Relaxed structures from a DFT study of these cases:
- bis(ethylcyclopentadienyl)ruthenium adsorbed on a full inhibitor layer of octylphosphonic acid (bound by OctPO3H2 + OH* → PC8H18O3* + H2O; 0.7 per nm²) on methylated amorphous SiO2 (a model of SiOCH), with 2.8 Si-CH3 and 1.4 OH per nm²
- the reaction [C8H17O3P]H* + Ru(EtCp)2 → [C8H17O3P]Ru(EtCp)* + EtCpH (Ru(EtCp)2 = bis(ethylcyclopentadienyl)ruthenium) at a full inhibitor layer of octylphosphonic acid (bound by OctPO3H2 + OH* → PC8H18O3* + H2O; 0.7 per nm²) on methylated amorphous SiO2 (a model of SiOCH), with 2.8 Si-CH3 and 1.4 OH per nm²
- the reaction O-H* + Ru(EtCp)2 → O-Ru(EtCp)* + EtCpH (Ru(EtCp)2 = bis(ethylcyclopentadienyl)ruthenium) at a full inhibitor layer of octylphosphonic acid (bound by OctPO3H2 + OH* → PC8H18O3* + H2O; 0.7 per nm²) on methylated amorphous SiO2 (a model of SiOCH), with 2.8 Si-CH3 and 1.4 OH per nm²

They can include metastable forms and reference structures, such as a clean host or a free molecule. Learned potentials proposed many of the starting structures, and made any amorphous part.

A slab (C26H55O58PRuSi29), relaxed in r2SCAN+rVV10 with the first 34 atoms held:
170
Lattice="12.0481 0 0 -0.1842 12.0409 0 0 0 30" pbc="T T F"
H 6.495 8.504 6
H 1.397 2.37 6.221
H 5.891 4.253 6.189
H 11.44 11.547 6.235
O 0.269 11.591 6.618
O 0.771 2.226 6.933
O 8.161 3.645 7.092
H 10.633 4.226 7.212
Si 6.606 3.958 7.436
Si 6.571 8.685 7.449
Si 0.771 0.764 7.654
O 7.192 10.182 7.744
H 2.94 4.14 7.884
Si 9.444 3.98 8.027
O 5.941 2.668 8.148
O 7.549 7.546 8.092
O 5.076 8.57 8.086
O 2.237 0.405 8.21
O 6.488 5.182 8.481
O 9.145 0.083 8.704
O 11.695 0.874 8.784
O 9.067 5.368 8.81
O 3.884 10.753 8.875
O 9.703 2.679 8.951
Si 7.654 6.183 8.968
Si 7.948 10.878 9.001
Si 3.326 0.06 9.346
Si 10.2 1.178 9.301
Si 4.285 9.267 9.312
O 8.806 9.659 9.647
O 2.968 8.441 9.835
O 6.863 11.426 10.101
O 5.329 9.28 10.562
O 2.308 11.819 10.685
Si 3.026 4.298 9.329
O 3.038 5.893 9.455
O 4.472 1.162 9.66
Si 5.367 2.509 9.667
O 4.391 3.743 9.993
O 1.813 3.601 10.151
O 7.303 6.456 10.516
Si 2.852 7.019 10.567
O 6.536 2.603 10.806
O 10.33 1.098 10.905
O 1.398 6.781 11.243
Si 9.195 9.475 11.216
O 11.727 3.28 11.524
O 10.668 10.031 11.5
O 4.126 7.03 11.585
Si 1.3 3.326 11.665
O 9.015 7.96 11.718
Si 7.093 11.468 11.714
O 9.027 3.167 11.846
Si 10.461 2.363 11.905
Si 4.968 8.395 11.916
Si 7.578 2.405 12.032
Si 7.673 7.079 11.954
Si 1.995 0.29 12.133
O 7.952 0.84 12.076
O 8.156 10.335 12.097
O 1.949 1.928 12.218
O 0.307 11.827 12.358
O 6.405 7.952 12.515
O 1.683 4.59 12.637
Si 1.14 6.141 12.717
O 5.852 11.287 12.732
Si 11.398 10.619 12.816
O 3.988 9.25 12.869
O 7.998 5.95 13.036
O 11.675 6.131 13.298
O 2.726 11.612 13.265
O 10.74 1.88 13.411
O 0.197 9.372 13.377
O 7.063 2.753 13.527
O 1.893 7.214 13.689
H 9.22 3.878 13.762
O 10.328 11.305 13.847
Si 3.344 10.267 13.955
Si 1.093 8.483 14.394
Si 5.96 11.244 14.395
Si 10.299 0.751 14.472
H 7.105 9.123 14.546
O 9.125 4.251 14.648
Si 8.49 5.76 14.583
H 8.276 10.411 14.798
O 6.246 0.718 14.933
O 8.79 1.086 14.914
Si 7.358 1.899 14.921
Si 11.304 6.412 14.9
O 9.722 6.771 14.946
O 2.271 9.478 14.883
O 4.522 10.723 14.945
C 7.256 10.098 15.011
H 11.762 4.039 15.3
O 0.079 7.745 15.411
H 6.205 5.571 15.495
H 3.075 6.594 15.541
C 7.124 6.099 15.749
H 6.899 7.167 15.725
H 2.091 0.726 15.821
O 11.287 0.95 15.758
C 11.823 4.949 15.899
H 7.138 9.98 16.09
H 0.801 5.083 16.256
H 6.207 3.45 16.426
O 11.823 10.619 16.385
C 7.112 2.842 16.474
C 3.654 6.547 16.45
H 4.482 8.617 16.62
P 0.046 0.001 16.748
H 7.955 3.481 16.719
H 4.407 0.488 16.818
C 1.692 0.694 16.84
H 11.181 4.8 16.769
H 7.385 5.854 16.78
C 4.41 7.615 17.02
H 3.393 4.421 17.112
H 1.618 1.726 17.199
H 6.975 2.114 17.277
C 3.827 5.398 17.281
H 2.394 10.848 17.343
H 6.466 11.897 17.409
H 8.748 11.043 17.638
C 2.397 11.87 17.739
C 4.025 0.313 17.828
H 0.786 8.908 17.781
H 4.533 10.345 18.047
H 0.067 6.351 18.145
H 9.104 8.614 18.083
O 11.506 0.361 18.184
C 5.048 7.12 18.201
H 6.783 9.554 18.19
H 4.074 1.275 18.355
C 4.692 5.74 18.369
C 6.22 11.606 18.437
H 10.572 11.841 18.424
Ru 2.902 6.995 18.457
C 4.725 11.317 18.517
C 1.128 8.264 18.58
C 8.575 10.634 18.644
H 1.678 3.904 18.748
H 10.468 9.533 18.692
H 1.958 11.818 18.741
C 0.746 6.901 18.775
C 9.398 9.363 18.824
C 7.077 10.405 18.817
H 5.688 7.689 18.86
H 6.036 4.219 18.974
H 6.662 0.426 19.067
H -0.04 4.092 19.092
C 5.2 4.787 19.405
H 8.889 11.404 19.364
C 0.937 3.929 19.55
H 4.418 4.052 19.62
C 2.037 8.61 19.626
H 4.426 11.204 19.566
H 9.244 8.935 19.818
H 2.52 9.567 19.756
H 6.868 10.101 19.85
C 1.416 6.391 19.935
H 0.912 2.951 20.034
C 1.277 5.031 20.547
H 6.496 6.131 20.513
C 2.213 7.461 20.458
C 5.662 5.451 20.696
H 2.209 4.788 21.066
H 4.852 6.03 21.142
H 0.5 5.069 21.321
H 2.84 7.402 21.336
H 5.996 4.707 21.42

A slab (C26H55O58PRuSi29), relaxed in r2SCAN+rVV10 with the first 34 atoms held:
170
Lattice="12.0481 0 0 -0.1842 12.0409 0 0 0 30" pbc="T T F"
H 6.495 8.504 6
H 1.397 2.37 6.221
H 5.891 4.253 6.189
H 11.44 11.547 6.235
O 0.269 11.591 6.618
O 0.771 2.226 6.933
O 8.161 3.645 7.092
H 10.633 4.226 7.212
Si 6.606 3.958 7.436
Si 6.571 8.685 7.449
Si 0.771 0.764 7.654
O 7.192 10.182 7.744
H 2.94 4.14 7.884
Si 9.444 3.98 8.027
O 5.941 2.668 8.148
O 7.549 7.546 8.092
O 5.076 8.57 8.086
O 2.237 0.405 8.21
O 6.488 5.182 8.481
O 9.145 0.083 8.704
O 11.695 0.874 8.784
O 9.067 5.368 8.81
O 3.884 10.753 8.875
O 9.703 2.679 8.951
Si 7.654 6.183 8.968
Si 7.948 10.878 9.001
Si 3.326 0.06 9.346
Si 10.2 1.178 9.301
Si 4.285 9.267 9.312
O 8.806 9.659 9.647
O 2.968 8.441 9.835
O 6.863 11.426 10.101
O 5.329 9.28 10.562
O 2.308 11.819 10.685
Si 3.022 4.299 9.33
O 3.021 5.894 9.461
O 4.47 1.164 9.66
Si 5.365 2.512 9.666
O 4.39 3.747 9.99
O 1.813 3.596 10.153
O 7.305 6.457 10.517
Si 2.849 7.022 10.575
O 6.535 2.608 10.802
O 10.33 1.097 10.904
Si 9.199 9.476 11.215
O 1.402 6.791 11.269
O 11.727 3.282 11.521
O 10.674 10.026 11.501
O 4.132 7.03 11.582
Si 1.299 3.324 11.666
O 9.016 7.961 11.717
Si 7.094 11.469 11.713
O 9.027 3.17 11.842
Si 10.46 2.365 11.902
Si 4.969 8.396 11.916
Si 7.578 2.408 12.026
Si 7.674 7.082 11.954
Si 1.997 0.288 12.135
O 7.948 0.843 12.072
O 8.163 10.34 12.095
O 1.948 1.926 12.219
O 0.311 11.822 12.358
O 6.407 7.957 12.514
O 1.682 4.586 12.641
Si 1.143 6.138 12.738
O 5.854 11.282 12.731
Si 11.407 10.611 12.818
O 3.985 9.25 12.867
O 7.998 5.954 13.038
O 11.676 6.13 13.316
O 2.73 11.61 13.267
O 10.74 1.879 13.407
O 0.212 9.363 13.371
O 7.061 2.757 13.522
O 1.899 7.198 13.723
H 9.217 3.888 13.766
O 10.335 11.301 13.845
Si 3.346 10.265 13.958
Si 1.098 8.481 14.405
Si 5.963 11.242 14.393
Si 10.298 0.748 14.464
Si 8.48 5.767 14.587
H 7.102 9.12 14.559
O 9.117 4.258 14.652
H 8.281 10.406 14.776
O 6.242 0.72 14.922
O 8.785 1.075 14.895
Si 7.359 1.896 14.91
Si 11.295 6.423 14.914
O 2.277 9.476 14.889
O 4.527 10.717 14.946
O 9.71 6.779 14.954
C 7.263 10.102 15.008
H 11.715 4.05 15.362
O 0.066 7.761 15.417
H 6.185 5.566 15.452
C 7.093 6.097 15.738
H 3.034 6.346 15.736
H 6.865 7.165 15.717
H 2.09 0.813 15.807
O 11.274 0.963 15.758
C 11.807 4.974 15.934
H 7.161 9.999 16.091
H 0.792 5.098 16.267
O 11.873 10.64 16.313
H 6.228 3.44 16.436
C 7.132 2.829 16.468
H 4.431 8.455 16.635
P 0.064 0.012 16.719
H 7.979 3.463 16.715
C 3.566 6.394 16.674
H 4.424 0.553 16.807
C 1.694 0.738 16.825
H 11.185 4.862 16.824
H 7.328 5.84 16.772
C 4.317 7.511 17.149
H 1.602 1.754 17.221
H 7.002 2.093 17.263
H 2.418 10.887 17.264
H 6.484 11.911 17.395
H 3.222 4.369 17.576
C 3.671 5.351 17.646
H 8.745 11.04 17.623
H 0.759 9.108 17.741
C 2.41 11.894 17.694
C 4.034 0.342 17.808
H 4.543 10.369 17.961
H 11.913 6.615 18.117
H 9.1 8.617 18.114
O 11.526 0.315 18.168
H 6.781 9.56 18.195
H 4.076 1.284 18.37
C 4.884 7.154 18.413
C 6.221 11.617 18.417
H 10.611 11.767 18.399
C 4.727 11.323 18.469
Ru 2.723 7.087 18.58
C 1.019 8.467 18.572
C 8.573 10.647 18.635
C 4.478 5.817 18.734
H 10.466 9.544 18.702
H 1.968 11.802 18.691
C 0.542 7.137 18.774
C 9.395 9.38 18.838
C 7.076 10.419 18.811
H 6.027 3.499 18.938
H 1.143 4.087 18.86
H 5.503 7.784 19.035
H 6.648 0.437 19.054
H 11.496 4.438 19.193
H 8.886 11.431 19.34
H 6.987 4.882 19.458
H 4.415 11.171 19.509
C 0.407 4.201 19.659
C 6.157 4.23 19.737
C 1.887 8.783 19.66
H 9.245 8.972 19.841
H 2.419 9.711 19.799
H 6.868 10.129 19.848
C 4.874 5.036 19.946
C 1.109 6.618 19.983
H 0.294 3.243 20.168
H 4.058 4.36 20.218
C 1.943 7.647 20.526
H 6.438 3.694 20.646
C 0.836 5.295 20.628
H 5.001 5.725 20.787
H 1.732 4.982 21.172
H 0.055 5.429 21.387
H 2.517 7.57 21.438

A slab (C12H37O58PSi29), relaxed in r2SCAN+rVV10 with the first 34 atoms held:
137
Lattice="12.0481 0 0 -0.1842 12.0409 0 0 0 27.5" pbc="T T F"
H 6.495 8.504 6
H 1.397 2.37 6.221
H 5.891 4.253 6.189
H 11.44 11.547 6.235
O 0.269 11.591 6.618
O 0.771 2.226 6.933
O 8.161 3.645 7.092
H 10.633 4.226 7.212
Si 6.606 3.958 7.436
Si 6.571 8.685 7.449
Si 0.771 0.764 7.654
O 7.192 10.182 7.743
H 2.94 4.14 7.884
Si 9.444 3.98 8.027
O 5.941 2.668 8.148
O 7.549 7.546 8.092
O 5.076 8.57 8.086
O 2.237 0.405 8.21
O 6.488 5.182 8.481
O 9.145 0.083 8.704
O 11.695 0.874 8.784
O 9.067 5.368 8.81
O 3.884 10.753 8.875
O 9.703 2.679 8.951
Si 7.654 6.183 8.968
Si 7.948 10.878 9
Si 3.326 0.06 9.347
Si 10.2 1.178 9.301
Si 4.285 9.267 9.312
O 8.806 9.659 9.647
O 2.968 8.441 9.835
O 6.863 11.426 10.101
O 5.329 9.28 10.562
O 2.308 11.819 10.685
Si 3.019 4.299 9.331
O 3.007 5.893 9.467
O 4.469 1.165 9.661
Si 5.365 2.513 9.668
O 4.391 3.75 9.989
O 1.813 3.591 10.153
O 7.308 6.454 10.518
Si 2.841 7.023 10.58
O 6.532 2.606 10.811
O 10.332 1.102 10.905
Si 9.202 9.478 11.213
O 1.399 6.791 11.286
O 11.727 3.287 11.528
O 10.678 10.027 11.49
O 4.13 7.028 11.58
Si 1.301 3.325 11.669
O 9.02 7.963 11.716
Si 7.097 11.468 11.711
Si 10.462 2.366 11.908
O 9.026 3.169 11.853
Si 4.968 8.394 11.912
Si 7.578 2.404 12.035
Si 7.678 7.084 11.952
Si 2.002 0.289 12.135
O 7.954 0.841 12.073
O 8.165 10.339 12.094
O 1.947 1.926 12.22
O 0.319 11.815 12.366
O 6.406 7.953 12.512
O 1.694 4.584 12.643
O 5.856 11.284 12.728
Si 1.154 6.134 12.759
Si 11.409 10.605 12.811
O 3.983 9.249 12.86
O 8.008 5.965 13.044
O 2.744 11.619 13.264
O 10.747 1.876 13.41
O 11.695 6.1 13.365
O 0.204 9.35 13.362
O 7.067 2.744 13.536
O 1.909 7.202 13.734
H 9.195 3.887 13.778
O 10.332 11.294 13.832
Si 3.352 10.269 13.951
Si 1.102 8.486 14.402
Si 5.973 11.231 14.389
Si 10.312 0.738 14.464
H 7.17 9.133 14.457
Si 8.489 5.779 14.592
O 9.103 4.263 14.663
H 8.294 10.434 14.818
O 6.26 0.701 14.937
O 8.804 1.075 14.91
Si 7.371 1.881 14.924
O 2.272 9.495 14.88
O 4.538 10.708 14.938
Si 11.31 6.433 14.954
O 9.721 6.78 14.976
C 7.278 10.084 14.981
H 6.198 5.559 15.441
O 0.087 7.772 15.434
H 11.388 4.094 15.731
C 7.088 6.117 15.732
H 6.846 7.182 15.686
O 11.302 0.927 15.751
H 2.082 0.688 15.858
H 0.862 4.957 16.034
C 11.82 5.043 16.047
H 7.131 9.905 16.047
O 11.785 10.566 16.317
C 7.137 2.807 16.489
H 6.223 3.401 16.458
H 7.976 3.452 16.731
P -0.159 11.973 16.729
H 7.33 5.878 16.769
H 4.379 0.404 16.852
C 1.681 0.59 16.873
H 11.519 5.237 17.079
H 2.353 10.702 17.227
H 1.627 1.594 17.303
H 7.018 2.068 17.285
H 6.474 11.756 17.415
H 8.71 10.916 17.56
H 9.082 8.462 17.746
H 4.558 10.145 17.742
C 2.372 11.686 17.705
C 4.005 0.105 17.836
H 6.774 9.324 18.049
O 11.457 0.256 18.163
H 10.458 9.327 18.399
C 4.705 11.027 18.378
C 6.192 11.36 18.399
H 10.515 11.732 18.367
H 4.066 0.99 18.481
C 8.562 10.408 18.523
C 9.395 9.132 18.552
C 7.068 10.151 18.707
H 1.93 11.557 18.699
H 6.577 0.123 19.118
H 8.891 11.103 19.31
H 4.372 10.739 19.382
H 9.27 8.604 19.5
H 6.879 9.797 19.727

A slab (C26H55O58PRuSi29), relaxed in r2SCAN+rVV10 with the first 34 atoms held:
170
Lattice="12.0481 0 0 -0.1842 12.0409 0 0 0 30" pbc="T T F"
H 6.495 8.504 6
H 1.397 2.37 6.221
H 5.891 4.253 6.189
H 11.44 11.547 6.236
O 0.269 11.591 6.618
O 0.771 2.226 6.933
O 8.161 3.645 7.092
H 10.633 4.226 7.212
Si 6.606 3.958 7.436
Si 6.571 8.685 7.449
Si 0.771 0.764 7.654
O 7.192 10.182 7.744
H 2.94 4.14 7.884
Si 9.444 3.98 8.027
O 5.941 2.668 8.148
O 7.549 7.546 8.092
O 5.076 8.57 8.086
O 2.237 0.405 8.21
O 6.488 5.182 8.481
O 9.145 0.083 8.704
O 11.695 0.874 8.784
O 9.067 5.368 8.81
O 3.884 10.753 8.875
O 9.703 2.679 8.951
Si 7.654 6.183 8.968
Si 7.948 10.878 9.001
Si 3.326 0.06 9.346
Si 10.2 1.178 9.301
Si 4.285 9.267 9.312
O 8.806 9.659 9.647
O 2.968 8.441 9.835
O 6.863 11.426 10.101
O 5.329 9.28 10.562
O 2.308 11.819 10.685
Si 3.028 4.286 9.322
O 3.053 5.883 9.445
O 4.472 1.159 9.662
Si 5.366 2.509 9.659
O 4.388 3.737 9.997
O 1.816 3.559 10.12
O 7.323 6.357 10.557
Si 2.868 7.012 10.551
O 6.555 2.622 10.758
O 10.367 1.109 10.905
O 1.412 6.761 11.217
Si 9.192 9.452 11.201
O 10.678 9.97 11.494
Si 1.333 3.3 11.647
O 11.762 3.294 11.56
O 4.131 7.034 11.582
O 9.006 7.92 11.608
O 9.06 3.195 11.74
Si 7.112 11.484 11.727
Si 10.471 2.391 11.899
Si 4.985 8.391 11.912
O 7.957 0.874 12.032
Si 7.624 2.453 11.957
Si 7.703 7.027 11.987
Si 1.971 0.261 12.127
O 8.17 10.335 12.088
O 1.94 1.894 12.22
O 0.297 11.769 12.364
O 6.423 7.941 12.491
O 1.814 4.558 12.583
Si 1.219 6.087 12.679
Si 11.384 10.563 12.818
O 5.927 11.309 12.829
O 4.03 9.265 12.884
O 8.083 6.093 13.244
O 11.766 5.979 13.271
O 2.696 11.582 13.256
O 10.714 1.871 13.409
O 7.101 2.858 13.433
O 0.155 9.308 13.419
O 1.934 7.178 13.661
H 10.049 8.227 13.755
O 10.288 11.274 13.803
H 8.511 9.016 14.028
Si 3.318 10.252 13.955
Si 10.202 0.714 14.402
Si 1.078 8.392 14.39
C 9.233 8.339 14.47
Si 5.882 11.414 14.489
H 5.291 5.333 14.614
H 5.479 8.02 14.652
O 8.674 1.039 14.771
Si 7.336 2.002 14.815
Si 8.598 6.62 14.761
O 6.099 0.944 14.907
Si 11.552 6.051 14.916
O 2.242 9.432 14.863
O 4.441 10.816 14.962
O 9.988 5.813 15.178
C 4.815 5.989 15.328
C 4.92 7.424 15.35
H 8.14 10.645 15.267
H 0.119 3.741 15.41
O 0.104 7.542 15.388
H 9.662 8.81 15.354
H 6.901 9.406 15.512
C 7.096 10.479 15.507
H 1.878 0.766 15.633
H 1.525 4.806 15.599
O 11.077 0.855 15.784
C 0.451 4.718 15.771
O 7.573 6.333 15.912
H 8.115 3.943 16.065
C 7.421 3.12 16.249
O 11.77 10.517 16.284
H 6.454 3.582 16.457
C 4.049 5.59 16.455
C 4.215 7.892 16.484
H 6.923 10.839 16.528
C 1.528 0.695 16.669
H 3.788 4.575 16.721
P 11.796 11.939 16.661
H 4.282 0.895 16.755
H 0.271 4.756 16.849
H 4.122 8.926 16.775
H 1.386 1.719 17.032
H 8.722 8.443 16.998
H 7.747 2.581 17.14
Ru 5.871 6.567 17.102
H 2.536 10.998 17.066
C 3.652 6.771 17.171
C 2.341 11.967 17.533
C 3.834 0.674 17.729
H 8.755 5.66 17.738
H 6.613 0.738 17.79
H 1.682 6.697 17.874
O 11.441 0.163 18.144
C 8.714 8.476 18.09
H 10.813 9.013 18.109
H 4.812 10.948 18.097
H 3.634 1.64 18.213
C 2.683 6.816 18.308
H 10.522 7.297 18.293
H 8.334 9.465 18.363
C 7.775 7.418 18.541
H 2.463 8.964 18.485
H 10.843 11.414 18.513
H 1.892 11.762 18.512
C 8.17 5.963 18.608
C 10.15 8.282 18.579
C 4.633 11.921 18.575
C 6.807 5.328 18.674
C 6.146 0.59 18.77
H 8.892 0.604 18.765
H 6.657 4.26 18.76
H 2.832 5.945 18.954
C 6.494 7.58 19.046
C 2.714 8.108 19.114
H 5.971 1.596 19.174
C 5.884 6.279 19.193
H 6.024 8.529 19.265
H 7.037 10.853 19.307
H 8.777 5.778 19.511
H 3.699 8.288 19.548
H 4.183 11.701 19.552
H 4.952 6.076 19.7
H 10.223 8.367 19.666
C 6.922 11.879 19.679
C 8.477 0.492 19.773
H 1.986 8.073 19.926
H 8.367 1.51 20.164
H 9.413 10.737 20.257
C 9.263 11.75 20.647
H 10.42 0.199 20.712
H 6.486 11.787 20.682
H 8.877 11.641 21.663

A slab (C19H45O58PRuSi29), relaxed in r2SCAN+rVV10 with the first 34 atoms held:
153
Lattice="12.0481 0 0 -0.1842 12.0409 0 0 0 30" pbc="T T F"
H 6.495 8.504 6
H 1.397 2.37 6.221
H 5.891 4.253 6.189
H 11.44 11.547 6.235
O 0.269 11.591 6.618
O 0.771 2.226 6.933
O 8.161 3.645 7.092
H 10.633 4.226 7.212
Si 6.606 3.958 7.436
Si 6.571 8.685 7.449
Si 0.771 0.764 7.654
O 7.192 10.182 7.744
H 2.94 4.14 7.884
Si 9.444 3.98 8.027
O 5.941 2.668 8.148
O 7.549 7.546 8.092
O 5.076 8.57 8.086
O 2.237 0.405 8.21
O 6.488 5.182 8.481
O 9.145 0.083 8.704
O 11.695 0.874 8.784
O 9.067 5.368 8.81
O 3.884 10.753 8.875
O 9.703 2.679 8.951
Si 7.654 6.183 8.968
Si 7.948 10.878 9.001
Si 3.326 0.06 9.346
Si 10.2 1.178 9.301
Si 4.285 9.267 9.312
O 8.806 9.659 9.647
O 2.968 8.441 9.835
O 6.863 11.426 10.101
O 5.329 9.28 10.562
O 2.308 11.819 10.685
Si 3.033 4.284 9.321
O 3.065 5.88 9.447
O 4.473 1.16 9.663
Si 5.369 2.508 9.662
O 4.393 3.739 10.001
O 1.824 3.543 10.111
O 7.318 6.38 10.541
Si 2.862 7.012 10.548
O 6.543 2.627 10.783
O 10.359 1.103 10.904
O 1.395 6.754 11.185
Si 9.186 9.467 11.207
O 11.766 3.274 11.54
O 10.667 9.997 11.494
Si 1.336 3.289 11.637
O 4.123 7.041 11.585
O 9.018 7.938 11.633
O 9.064 3.201 11.714
Si 7.102 11.493 11.73
Si 10.469 2.39 11.89
Si 4.999 8.387 11.92
O 7.959 0.879 12.039
Si 7.636 2.459 11.964
Si 7.716 7.03 11.967
Si 1.964 0.256 12.125
O 8.149 10.334 12.095
O 1.955 1.892 12.223
O 0.278 11.795 12.357
O 6.431 7.914 12.496
O 1.796 4.562 12.559
Si 1.179 6.084 12.647
Si 11.374 10.584 12.82
O 5.907 11.348 12.828
O 4.078 9.244 12.936
H 4.77 4.846 13.06
O 8.131 6.023 13.145
O 11.728 5.961 13.237
O 2.666 11.538 13.243
O 10.69 1.89 13.408
O 0.143 9.33 13.42
O 7.158 2.872 13.458
O 1.883 7.187 13.616
O 10.272 11.285 13.801
Si 3.313 10.235 13.971
C 4.463 4.89 14.095
H 10.006 8.314 14.053
H 8.364 8.92 14.109
Si 10.216 0.725 14.41
Si 1.049 8.389 14.384
H 4.422 7.098 14.53
Si 5.854 11.443 14.491
H 4.24 2.721 14.639
C 9.071 8.271 14.612
Si 8.56 6.501 14.689
O 8.689 1.036 14.806
Si 7.363 2.008 14.838
O 6.108 0.975 14.92
C 4.176 3.759 14.934
Si 11.525 6.024 14.887
C 4.296 6.085 14.875
O 2.258 9.377 14.867
O 4.404 10.875 14.965
O 9.961 5.753 15.144
H 8.088 10.618 15.26
H 0.046 3.722 15.442
O 0.058 7.524 15.351
H 1.493 4.74 15.502
H 6.805 9.409 15.458
C 7.04 10.473 15.494
H 9.277 8.672 15.605
H 1.957 0.832 15.652
C 0.429 4.701 15.739
Ru 5.807 4.921 15.684
O 7.419 6.079 15.705
O 11.132 0.877 15.761
H 8.24 3.9 16.182
C 3.855 4.247 16.228
C 3.94 5.687 16.214
O 11.869 10.543 16.168
C 7.531 3.082 16.326
H 4.275 8.502 16.526
H 6.868 10.808 16.523
P -0.182 11.944 16.613
C 1.587 0.722 16.677
H 6.55 3.446 16.749
H 4.321 0.92 16.791
H 0.322 4.794 16.823
H 2.562 10.992 17.049
H 1.433 1.73 17.076
H 3.627 3.646 17.096
H 7.909 2.472 17.152
H 5.58 7.615 17.328
C 3.67 6.591 17.371
H 2.604 6.858 17.353
C 4.516 7.86 17.376
C 2.382 11.957 17.531
C 3.89 0.628 17.755
H 6.669 0.656 17.769
H 4.836 10.859 17.942
O 11.488 0.1 18.095
H 3.72 1.554 18.32
H 3.829 6.026 18.295
H 4.331 8.438 18.283
H 10.914 11.328 18.436
H 1.923 11.74 18.502
C 4.692 11.788 18.507
C 6.226 0.406 18.741
H 8.976 0.432 18.739
H 7.129 10.611 19.008
H 6.087 1.361 19.264
H 4.257 11.494 19.471
C 7.008 11.572 19.525
C 8.557 0.176 19.718
H 9.502 10.376 19.957
H 8.437 1.126 20.25
H 6.572 11.334 20.503
C 9.344 11.325 20.48
H 10.312 11.809 20.623
H 8.953 11.075 21.469

A slab (C12H37O58PSi29), relaxed in r2SCAN+rVV10 with the first 34 atoms held:
137
Lattice="12.0481 0 0 -0.1842 12.0409 0 0 0 27.5" pbc="T T F"
H 6.495 8.504 6
H 1.397 2.37 6.221
H 5.891 4.253 6.189
H 11.44 11.547 6.235
O 0.269 11.591 6.618
O 0.771 2.226 6.933
O 8.161 3.645 7.092
H 10.633 4.226 7.212
Si 6.606 3.958 7.436
Si 6.571 8.685 7.449
Si 0.771 0.764 7.654
O 7.192 10.182 7.743
H 2.94 4.14 7.884
Si 9.444 3.98 8.027
O 5.941 2.668 8.148
O 7.549 7.546 8.092
O 5.076 8.57 8.086
O 2.237 0.405 8.21
O 6.488 5.182 8.481
O 9.145 0.083 8.704
O 11.695 0.874 8.784
O 9.067 5.368 8.81
O 3.884 10.753 8.875
O 9.703 2.679 8.951
Si 7.654 6.183 8.968
Si 7.948 10.878 9
Si 3.326 0.06 9.347
Si 10.2 1.178 9.301
Si 4.285 9.267 9.312
O 8.806 9.659 9.647
O 2.968 8.441 9.835
O 6.863 11.426 10.101
O 5.329 9.28 10.562
O 2.308 11.819 10.685
Si 3.01 4.299 9.332
O 3.005 5.893 9.474
O 4.474 1.164 9.665
Si 5.365 2.518 9.668
O 4.379 3.746 9.989
O 1.798 3.597 10.152
O 7.307 6.471 10.515
Si 2.851 7.026 10.585
O 6.54 2.649 10.801
O 10.322 1.083 10.904
Si 9.211 9.483 11.208
O 1.413 6.798 11.303
O 10.697 10.018 11.458
O 11.732 3.252 11.555
O 4.141 7.034 11.583
Si 1.304 3.314 11.671
O 9.019 7.974 11.725
Si 7.093 11.464 11.716
Si 10.474 2.322 11.934
O 9.049 3.148 11.889
Si 4.97 8.406 11.921
O 7.911 0.856 12.049
Si 7.572 2.423 12.033
Si 7.673 7.098 11.953
Si 2.014 0.296 12.134
O 8.204 10.373 12.092
O 1.977 1.93 12.217
O 0.32 11.837 12.327
O 6.412 7.976 12.522
O 1.69 4.573 12.647
Si 1.161 6.12 12.762
Si 11.456 10.592 12.76
O 5.88 11.237 12.757
O 3.968 9.247 12.867
O 7.998 5.96 13.028
O 0.313 9.35 13.246
O 2.741 11.619 13.265
O 10.781 1.783 13.416
O 11.699 6.128 13.358
O 7.056 2.775 13.531
H 9.233 3.887 13.714
O 1.936 7.16 13.759
O 10.42 11.205 13.87
Si 3.357 10.28 13.961
Si 1.141 8.48 14.337
Si 5.968 11.243 14.428
Si 10.275 0.654 14.453
O 9.203 4.275 14.6
Si 8.509 5.757 14.563
H 8.249 10.279 14.606
O 8.731 0.973 14.739
O 6.179 0.743 14.908
Si 7.354 1.851 14.882
Si 11.295 6.495 14.935
O 2.262 9.503 14.886
O 9.701 6.807 14.952
H 6.981 9.134 15.025
O 4.533 10.699 14.958
C 7.293 10.176 15.113
O 0.038 7.886 15.358
H 6.277 5.32 15.468
C 7.104 5.984 15.724
H 6.74 7.012 15.655
O 11.139 0.838 15.824
H 11.452 4.198 15.818
H 0.899 5.119 16.072
C 11.855 5.174 16.083
H 7.444 10.409 16.17
C 7.305 2.714 16.499
H 8.078 3.472 16.599
H 6.336 3.175 16.682
H 7.386 5.805 16.762
H 0.18 10.612 16.819
H 11.555 5.402 17.108
H 7.451 1.931 17.25
H 1.514 8.52 17.334
P 10.727 0.821 17.366
H 3.13 6.61 17.451
O 9.495 0.072 17.646
H 4.69 4.616 17.594
H 1.004 0.893 17.761
O 10.644 2.369 17.764
H 9.722 2.647 17.836
H 2.409 10.872 17.758
H 3.923 8.921 17.89
C 0.265 10.829 17.89
C 0.187 0.273 18.145
H 5.522 6.937 18.113
C 1.82 8.881 18.319
H 11.533 10.241 18.382
C 1.642 10.391 18.375
C 3.406 6.916 18.469
C 4.953 4.919 18.611
C 3.244 8.424 18.594
H 5.971 4.577 18.81
C 4.814 6.425 18.774
H 1.137 8.408 19.036
H 2.695 6.414 19.137
H 0.099 0.474 19.215
H 4.285 4.387 19.293
H 1.802 10.744 19.401
H 3.552 8.744 19.597
H 5.086 6.715 19.794
